Relaxed structures: Pnma MoO3(100) on Pmn21 Cu2ZnSiS4(010)

6 cells of MoO3(100) on 2 of Cu2ZnSiS4(010), with [010] along [100]; the film is strained by +4.2% and −1.2% in the plane and −0.4% along its normal. The learned potential PET-MAD placed the film on the substrate, for up to three pairs of terminations. DFT then relaxed up to 6 Å on each side of the interface, with the rest of the substrate held and the rest of the film rigid, and the same atoms of each slab alone.

The interface (24 Cu, 36 Mo, 108 O, 48 S, 12 Si and 12 Zn atoms), relaxed in r2SCAN+rVV10:
240
Lattice="0 7.283 0 -12.1971 0 0 0 0 53.76" pbc="T T F"
S -11.485 1.728 7.339
S -5.386 1.728 7.339
S -11.483 5.562 7.337
S -5.385 5.562 7.337
Cu -9.411 1.819 8.028
Cu -3.312 1.819 8.028
Cu -9.411 5.462 8.031
Cu -3.313 5.462 8.031
Si -12.122 0.003 8.423
S -8.183 0 8.358
Si -6.023 0.003 8.423
S -2.085 0 8.358
Zn -12.063 3.647 8.561
Zn -5.965 3.647 8.561
S -8.345 3.641 8.7
S -2.246 3.641 8.7
S -11.442 0.004 10.473
Zn -9.102 0.002 10.518
S -5.343 0.004 10.473
Zn -3.004 0.002 10.518
S -11.239 3.643 10.742
Si -9.099 3.643 10.7
S -5.14 3.643 10.742
Si -3.001 3.643 10.7
Cu -6.104 1.79 11.657
Cu -0.006 1.79 11.657
S -8.369 1.901 11.719
S -2.27 1.901 11.719
S -8.369 5.387 11.718
S -2.27 5.387 11.718
Cu -6.105 5.499 11.655
Cu -0.006 5.499 11.655
S -11.426 1.729 13.817
S -5.328 1.729 13.817
S -11.426 5.554 13.817
S -5.328 5.554 13.817
Cu -9.166 1.84 13.861
Cu -3.067 1.84 13.861
Cu -9.166 5.443 13.861
Cu -3.067 5.443 13.861
S -8.194 0 14.8
S -2.095 0 14.8
Si -12.152 0 14.864
Si -6.053 0 14.864
Zn -12.16 3.642 14.982
S -8.395 3.642 15.031
Zn -6.061 3.642 14.982
S -2.297 3.642 15.031
S -11.445 0 16.877
Zn -9.11 0 16.926
S -5.346 0 16.877
Zn -3.012 0 16.926
Si -9.103 3.642 17.045
Si -3.004 3.642 17.045
S -11.243 3.642 17.108
S -5.144 3.642 17.108
Cu -6.117 1.802 18.048
Cu -0.018 1.802 18.048
Cu -6.117 5.481 18.048
Cu -0.018 5.481 18.048
S -8.377 1.912 18.091
S -2.279 1.912 18.091
S -8.377 5.37 18.091
S -2.279 5.37 18.091
S -11.433 1.734 20.194
S -5.322 1.74 20.201
Cu -9.172 1.842 20.245
Cu -9.172 5.441 20.245
S -11.433 5.55 20.194
S -5.321 5.544 20.201
Cu -3.058 1.845 20.262
Cu -3.058 5.438 20.262
Si -12.172 0 21.23
S -8.191 0 21.151
Si -6.05 0 21.231
S -2.114 0 21.211
Zn -12.189 3.642 21.363
S -8.394 3.642 21.387
Zn -6.054 3.642 21.404
S -2.32 3.642 21.461
S -11.424 -0.001 23.238
Zn -9.066 0.001 23.304
S -5.311 0 23.253
Zn -2.935 0.001 23.411
Si -9.083 3.642 23.424
S -11.245 3.64 23.485
Si -2.958 3.642 23.529
S -5.136 3.642 23.559
Cu -6.343 1.832 23.966
Cu -0.209 1.833 24.013
Cu -0.209 5.446 24.01
Cu -6.343 5.45 23.965
S -8.471 1.905 24.491
S -8.472 5.379 24.491
S -2.318 1.911 24.605
S -2.317 5.374 24.604
O -12.01 0.003 26.632
O -12.027 3.642 26.647
O -7.836 0.004 26.741
O -4.005 0.002 26.672
O -4.033 3.644 26.693
O -7.785 3.646 26.78
Mo -4.137 0.003 28.344
Mo -0.059 0.001 28.296
Mo -0.068 3.643 28.308
Mo -8.183 0.005 28.38
O -9.911 3.647 28.446
Mo -8.18 3.646 28.403
Mo -4.141 3.644 28.363
O -9.912 0.006 28.457
O -1.784 0.001 28.451
O -1.793 3.642 28.46
O -5.843 0.003 28.605
O -5.841 3.644 28.656
O -11.893 1.82 28.841
O -11.892 5.465 28.84
O -7.828 1.819 28.933
O -3.741 1.82 28.875
O -7.828 5.474 28.933
O -3.741 5.469 28.875
O -11.857 0.003 30.626
O -11.858 3.644 30.627
O -7.793 0.004 30.665
O -3.71 0.003 30.654
O -7.793 3.646 30.661
O -3.706 3.645 30.658
O -9.775 1.823 31.007
O -5.684 1.826 31.021
O -1.621 1.823 31.013
O -9.774 5.466 31.007
O -5.684 5.467 31.021
O -1.621 5.469 31.013
Mo -11.492 1.823 31.192
Mo -7.401 1.823 31.199
Mo -3.341 1.823 31.198
Mo -11.492 5.465 31.192
Mo -7.402 5.468 31.199
Mo -3.341 5.467 31.198
O -11.707 1.822 32.852
O -7.641 1.822 32.852
O -3.575 1.822 32.852
O -11.707 5.463 32.852
O -7.641 5.463 32.852
O -3.575 5.463 32.852
O -9.691 0.027 33.518
O -5.625 0.027 33.518
O -1.56 0.027 33.518
O -9.691 3.669 33.518
O -5.625 3.669 33.518
O -1.56 3.669 33.518
Mo -9.52 0.028 35.184
Mo -5.454 0.028 35.184
Mo -1.388 0.028 35.184
Mo -9.52 3.669 35.184
Mo -5.454 3.669 35.184
Mo -1.388 3.669 35.184
O -11.906 0.065 35.402
O -7.84 0.065 35.402
O -3.775 0.065 35.402
O -11.906 3.706 35.402
O -7.84 3.706 35.402
O -3.775 3.706 35.402
O -9.909 1.857 35.725
O -5.843 1.857 35.725
O -1.777 1.857 35.725
O -9.909 5.498 35.725
O -5.843 5.498 35.725
O -1.777 5.498 35.725
O -9.79 0.021 37.577
O -5.724 0.021 37.577
O -1.659 0.021 37.577
O -9.79 3.663 37.577
O -5.724 3.663 37.577
O -1.659 3.663 37.577
O -11.863 1.821 37.937
O -7.798 1.821 37.937
O -3.732 1.821 37.937
O -11.863 5.463 37.937
O -7.798 5.463 37.937
O -3.732 5.463 37.937
Mo -10.182 1.845 38.116
Mo -6.116 1.845 38.116
Mo -2.051 1.845 38.116
Mo -10.182 5.487 38.116
Mo -6.116 5.487 38.116
Mo -2.051 5.487 38.116
O -10.016 1.841 39.781
O -5.95 1.841 39.781
O -1.885 1.841 39.781
O -10.016 5.482 39.781
O -5.95 5.482 39.781
O -1.885 5.482 39.781
O -12.192 3.61 40.142
O -8.126 3.61 40.142
O -4.061 3.61 40.142
O -12.192 7.252 40.142
O -8.126 7.252 40.142
O -4.061 7.252 40.142
Mo -8.295 3.622 41.813
Mo -4.229 3.622 41.813
Mo -0.163 3.622 41.813
Mo -8.295 7.263 41.813
Mo -4.229 7.263 41.813
Mo -0.163 7.263 41.813
O -10.001 3.628 42.045
O -5.935 3.628 42.045
O -1.87 3.628 42.045
O -10.001 7.269 42.045
O -5.935 7.269 42.045
O -1.87 7.269 42.045
O -11.982 1.802 42.359
O -7.916 1.802 42.359
O -3.85 1.802 42.359
O -11.982 5.443 42.359
O -7.916 5.443 42.359
O -3.85 5.443 42.359
O -11.972 3.622 44.21
O -7.907 3.622 44.21
O -3.841 3.622 44.21
O -11.972 7.263 44.21
O -7.907 7.263 44.21
O -3.841 7.263 44.21
O -9.879 1.799 44.575
O -5.814 1.799 44.575
O -1.748 1.799 44.575
O -9.879 5.441 44.575
O -5.814 5.441 44.575
O -1.748 5.441 44.575
Mo -11.603 1.8 44.759
Mo -7.537 1.8 44.759
Mo -3.471 1.8 44.759
Mo -11.603 5.442 44.759
Mo -7.537 5.442 44.759
Mo -3.471 5.442 44.759
O -11.823 1.802 46.409
O -7.757 1.802 46.409
O -3.691 1.802 46.409
O -11.823 5.444 46.409
O -7.757 5.444 46.409
O -3.691 5.444 46.409

The strained slab of Pnma MoO3(100) alone (36 Mo and 108 O atoms), relaxed in r2SCAN+rVV10:
144
Lattice="0 7.283 0 -12.1971 0 0 0 0 33.6" pbc="T T F"
O -12.049 0.006 6.984
O -7.985 0.011 6.984
O -3.916 0.008 6.985
O -12.052 3.648 6.983
O -3.917 3.649 6.984
O -7.983 3.652 6.984
Mo -8.213 0.011 8.636
Mo -4.148 0.008 8.636
Mo -0.082 0.006 8.636
Mo -4.148 3.649 8.636
Mo -0.081 3.648 8.635
Mo -8.213 3.652 8.636
O -9.935 0.011 8.804
O -5.869 0.008 8.808
O -1.804 0.007 8.805
O -5.869 3.649 8.806
O -1.804 3.648 8.802
O -9.935 3.653 8.806
O -11.902 1.828 9.177
O -7.835 1.832 9.177
O -3.77 1.829 9.177
O -11.901 5.469 9.177
O -7.836 5.474 9.177
O -3.77 5.47 9.177
O -11.868 0.004 10.948
O -7.801 0.003 10.947
O -3.737 0.003 10.948
O -11.867 3.645 10.947
O -7.802 3.644 10.948
O -3.736 3.644 10.947
O -9.776 1.826 11.302
O -5.711 1.824 11.303
O -1.645 1.824 11.303
O -9.776 5.466 11.303
O -5.711 5.467 11.302
O -1.645 5.466 11.303
Mo -11.492 1.824 11.487
Mo -7.426 1.824 11.487
Mo -3.361 1.824 11.487
Mo -11.492 5.466 11.487
Mo -7.426 5.465 11.487
Mo -3.361 5.465 11.487
O -11.719 1.823 13.144
O -7.653 1.823 13.144
O -3.588 1.823 13.144
O -11.719 5.464 13.144
O -7.653 5.464 13.144
O -3.588 5.464 13.144
O -9.703 0.028 13.81
O -5.638 0.028 13.81
O -1.572 0.028 13.81
O -9.703 3.669 13.81
O -5.638 3.669 13.81
O -1.572 3.669 13.81
Mo -9.532 0.028 15.476
Mo -5.466 0.028 15.476
Mo -1.4 0.028 15.476
Mo -9.532 3.67 15.476
Mo -5.466 3.67 15.476
Mo -1.4 3.67 15.476
O -11.919 0.065 15.694
O -7.853 0.065 15.694
O -3.787 0.065 15.694
O -11.919 3.707 15.694
O -7.853 3.707 15.694
O -3.787 3.707 15.694
O -9.921 1.857 16.017
O -5.855 1.857 16.017
O -1.789 1.857 16.017
O -9.921 5.499 16.017
O -5.855 5.499 16.017
O -1.789 5.499 16.017
O -9.802 0.022 17.869
O -5.737 0.022 17.869
O -1.671 0.022 17.869
O -9.802 3.663 17.869
O -5.737 3.663 17.869
O -1.671 3.663 17.869
O -11.876 1.822 18.23
O -7.81 1.822 18.23
O -3.744 1.822 18.23
O -11.876 5.463 18.23
O -7.81 5.463 18.23
O -3.744 5.463 18.23
Mo -10.194 1.846 18.408
Mo -6.129 1.846 18.408
Mo -2.063 1.846 18.408
Mo -10.194 5.487 18.408
Mo -6.129 5.487 18.408
Mo -2.063 5.487 18.408
O -10.029 1.841 20.073
O -5.963 1.841 20.073
O -1.897 1.841 20.073
O -10.029 5.483 20.073
O -5.963 5.483 20.073
O -1.897 5.483 20.073
O -8.139 3.611 20.434
O -4.073 3.611 20.434
O -0.007 3.611 20.434
O -8.139 7.252 20.434
O -4.073 7.252 20.434
O -0.007 7.252 20.434
Mo -8.307 3.622 22.105
Mo -4.242 3.622 22.105
Mo -0.176 3.622 22.105
Mo -8.307 7.264 22.105
Mo -4.242 7.264 22.105
Mo -0.176 7.264 22.105
O -10.014 3.628 22.337
O -5.948 3.628 22.337
O -1.882 3.628 22.337
O -10.014 7.27 22.337
O -5.948 7.27 22.337
O -1.882 7.27 22.337
O -11.994 1.802 22.651
O -7.928 1.802 22.651
O -3.863 1.802 22.651
O -11.994 5.444 22.651
O -7.928 5.444 22.651
O -3.863 5.444 22.651
O -11.985 3.622 24.502
O -7.919 3.622 24.502
O -3.853 3.622 24.502
O -11.985 7.264 24.502
O -7.919 7.264 24.502
O -3.853 7.264 24.502
O -9.892 1.8 24.868
O -5.826 1.8 24.868
O -1.76 1.8 24.868
O -9.892 5.441 24.868
O -5.826 5.441 24.868
O -1.76 5.441 24.868
Mo -11.615 1.801 25.051
Mo -7.55 1.801 25.051
Mo -3.484 1.801 25.051
Mo -11.615 5.442 25.051
Mo -7.55 5.442 25.051
Mo -3.484 5.442 25.051
O -11.835 1.803 26.701
O -7.769 1.803 26.701
O -3.704 1.803 26.701
O -11.835 5.444 26.701
O -7.769 5.444 26.701
O -3.704 5.444 26.701
